Relaxed crystal structures

Mg5Zn6 (P3m1), relaxed in r2SCAN:
{"group": "P3m1", "cell": {"a": 5.139, "c": 24.735}, "sites": [["Zn", "3d", 0.4988, 0.5012, 0], ["Mg", "1a", 0, 0, 0.0686], ["Zn", "1c", "2/3", "1/3", 0.0874], ["Mg", "1b", "1/3", "2/3", 0.1068], ["Zn", "3d", 0.8346, 0.1654, 0.1752], ["Mg", "1b", "1/3", "2/3", 0.2273], ["Mg", "1a", 0, 0, 0.2848], ["Mg", "1c", "2/3", "1/3", 0.2847], ["Mg", "1b", "1/3", "2/3", 0.3418], ["Zn", "3d", 0.8346, 0.1654, 0.394], ["Mg", "1b", "1/3", "2/3", 0.4624], ["Zn", "1c", "2/3", "1/3", 0.4816], ["Mg", "1a", 0, 0, 0.5004], ["Zn", "3d", 0.4987, 0.5013, 0.5687], ["Mg", "1a", 0, 0, 0.621], ["Mg", "1b", "1/3", "2/3", 0.674], ["Mg", "1c", "2/3", "1/3", 0.6744], ["Zn", "1a", 0, 0, 0.7267], ["Zn", "3d", 0.5001, 0.4999, 0.7801], ["Mg", "1a", 0, 0, 0.8346], ["Mg", "1b", "1/3", "2/3", 0.8908], ["Mg", "1c", "2/3", "1/3", 0.8912], ["Mg", "1a", 0, 0, 0.9485]]}

Na2Mg5InSn2 (I4/mmm), relaxed in r2SCAN:
{"group": "I4/mmm", "cell": {"a": 4.719, "c": 23.183}, "sites": [["Na", "4e", 0, 0, 0.298], ["Mg", "2a", 0, 0, 0], ["Mg", "8g", 0, 0.5, 0.0874], ["In", "2b", 0, 0, 0.5], ["Sn", "4e", 0, 0, 0.1576]]}

Na2Mg5InSn2 (P63/mmc), relaxed in r2SCAN:
{"group": "P6_3/mmc", "cell": {"a": 4.87, "c": 26.622}, "sites": [["In", "2b", 0, 0, 0.25], ["Mg", "2d", "1/3", "2/3", 0.75], ["Mg", "4f", "1/3", "2/3", 0.1915], ["Mg", "4e", 0, 0, 0.1219], ["Sn", "4f", "1/3", "2/3", 0.0878], ["Na", "4f", "1/3", "2/3", 0.9629]]}
